Relaxed structures: P63/mmc C(0001) on Pm-3m Ca3PN(110)

12 cells of C(0001) on 2 of Ca3PN(110), with [11-20] along [001]; the film is strained by +4.1% and −4.4% in the plane and −0.1% along its normal. The learned potential PET-MAD placed the film on the substrate, for up to three pairs of terminations. DFT then relaxed up to 6 Å on each side of the interface, with the rest of the substrate held and the rest of the film rigid, and the same atoms of each slab alone.

The interface (C96Ca42N14P14), relaxed in r2SCAN+rVV10:
166
Lattice="4.6974 0 0 0 13.2863 0 0 0 48" pbc="T T F"
Ca 2.343 5.434 6.514
Ca 2.343 12.078 6.514
Ca 4.695 3.083 7.549
Ca 4.695 9.726 7.549
N 2.345 3.471 7.574
N 2.345 10.114 7.574
P 4.69 6.525 7.86
P 4.69 13.168 7.86
Ca 2.348 1.42 9.037
Ca 2.348 8.063 9.037
Ca 2.348 4.696 9.541
Ca 2.348 11.339 9.541
Ca 0 0.044 10.941
N 2.346 6.624 10.93
Ca 0 6.687 10.941
N 2.346 13.267 10.93
P 4.691 3.273 11.003
P 4.691 9.916 11.003
Ca 2.349 1.661 12.584
Ca 2.349 4.982 12.584
Ca 2.349 8.304 12.584
Ca 2.349 11.625 12.584
P 0 0 14.245
Ca 0 3.322 14.245
N 2.349 3.322 14.245
P 0 6.643 14.245
Ca 0 9.965 14.245
N 2.349 9.965 14.245
Ca 2.349 1.661 15.906
Ca 2.349 4.982 15.906
Ca 2.349 8.304 15.906
Ca 2.349 11.625 15.906
Ca 0 0 17.567
N 2.349 0 17.567
P 0 3.322 17.567
Ca 0 6.643 17.567
N 2.349 6.643 17.567
P 0 9.965 17.567
Ca 2.349 1.661 19.227
Ca 2.349 4.982 19.227
Ca 2.349 8.304 19.227
Ca 2.349 11.625 19.227
P 0 0 20.888
Ca 0 3.322 20.888
N 2.349 3.322 20.888
P 0 6.643 20.888
Ca 0 9.965 20.888
N 2.349 9.965 20.888
Ca 2.349 1.661 22.549
Ca 2.349 4.982 22.549
Ca 2.349 8.304 22.549
Ca 2.349 11.625 22.549
P 0.003 3.292 24.058
P 4.695 9.935 24.059
Ca 4.697 0.03 24.245
N 2.351 6.618 24.203
Ca 0.001 6.673 24.244
N 2.347 13.261 24.203
Ca 2.349 4.686 25.655
Ca 2.349 11.329 25.655
Ca 2.352 1.434 26.125
Ca 2.345 8.078 26.124
P 0.026 6.537 27.256
P 4.671 13.18 27.256
N 2.367 3.425 27.59
N 2.33 10.068 27.59
Ca 0.018 2.974 27.868
Ca 4.679 9.617 27.867
Ca 2.407 5.458 28.662
Ca 2.291 12.101 28.663
C 1.762 0.289 31.226
C 4.115 0.285 31.216
C 1.764 1.742 31.207
C 4.112 1.739 31.202
C 0.588 2.497 31.186
C 2.937 2.497 31.213
C 0.588 3.952 31.191
C 2.94 3.953 31.219
C 1.762 4.712 31.237
C 4.112 4.713 31.205
C 1.764 6.174 31.249
C 4.112 6.17 31.217
C 0.586 6.929 31.217
C 2.942 6.933 31.227
C 0.591 8.384 31.203
C 2.939 8.386 31.207
C 1.766 9.14 31.212
C 4.114 9.142 31.188
C 1.767 10.596 31.219
C 4.119 10.597 31.188
C 0.594 11.359 31.206
C 2.944 11.356 31.237
C 0.59 12.816 31.216
C 2.94 12.817 31.247
C 0.62 0.826 34.502
C 2.969 0.827 34.502
C 1.794 1.579 34.501
C 4.143 1.58 34.5
C 1.796 3.041 34.503
C 4.144 3.041 34.501
C 0.621 3.794 34.505
C 2.971 3.794 34.506
C 0.623 5.256 34.496
C 2.973 5.256 34.497
C 1.798 6.01 34.5
C 4.146 6.011 34.501
C 1.796 7.472 34.499
C 4.145 7.472 34.497
C 0.622 8.225 34.502
C 2.971 8.225 34.502
C 0.62 9.687 34.498
C 2.971 9.687 34.499
C 1.795 10.438 34.498
C 4.144 10.439 34.497
C 1.795 11.899 34.501
C 4.143 11.9 34.501
C 0.62 12.651 34.501
C 2.969 12.652 34.502
C 1.79 0.202 37.845
C 4.138 0.202 37.845
C 1.79 1.664 37.845
C 4.138 1.664 37.845
C 0.616 2.416 37.845
C 2.964 2.416 37.845
C 0.616 3.879 37.845
C 2.964 3.879 37.845
C 1.79 4.63 37.845
C 4.138 4.63 37.845
C 1.79 6.093 37.845
C 4.138 6.093 37.845
C 0.616 6.845 37.845
C 2.964 6.845 37.845
C 0.616 8.307 37.845
C 2.964 8.307 37.845
C 1.79 9.059 37.845
C 4.138 9.059 37.845
C 1.79 10.522 37.845
C 4.138 10.522 37.845
C 0.616 11.274 37.845
C 2.964 11.274 37.845
C 0.616 12.736 37.845
C 2.964 12.736 37.845
C 0.608 0.8 41.433
C 2.957 0.8 41.433
C 1.782 1.552 41.433
C 4.131 1.552 41.433
C 1.782 3.015 41.433
C 4.131 3.015 41.433
C 0.608 3.767 41.433
C 2.957 3.767 41.433
C 0.608 5.229 41.433
C 2.957 5.229 41.433
C 1.782 5.981 41.433
C 4.131 5.981 41.433
C 1.782 7.443 41.433
C 4.131 7.443 41.433
C 0.608 8.196 41.433
C 2.957 8.196 41.433
C 0.608 9.658 41.433
C 2.957 9.658 41.433
C 1.782 10.41 41.433
C 4.131 10.41 41.433
C 1.782 11.872 41.433
C 4.131 11.872 41.433
C 0.608 12.624 41.433
C 2.957 12.624 41.433
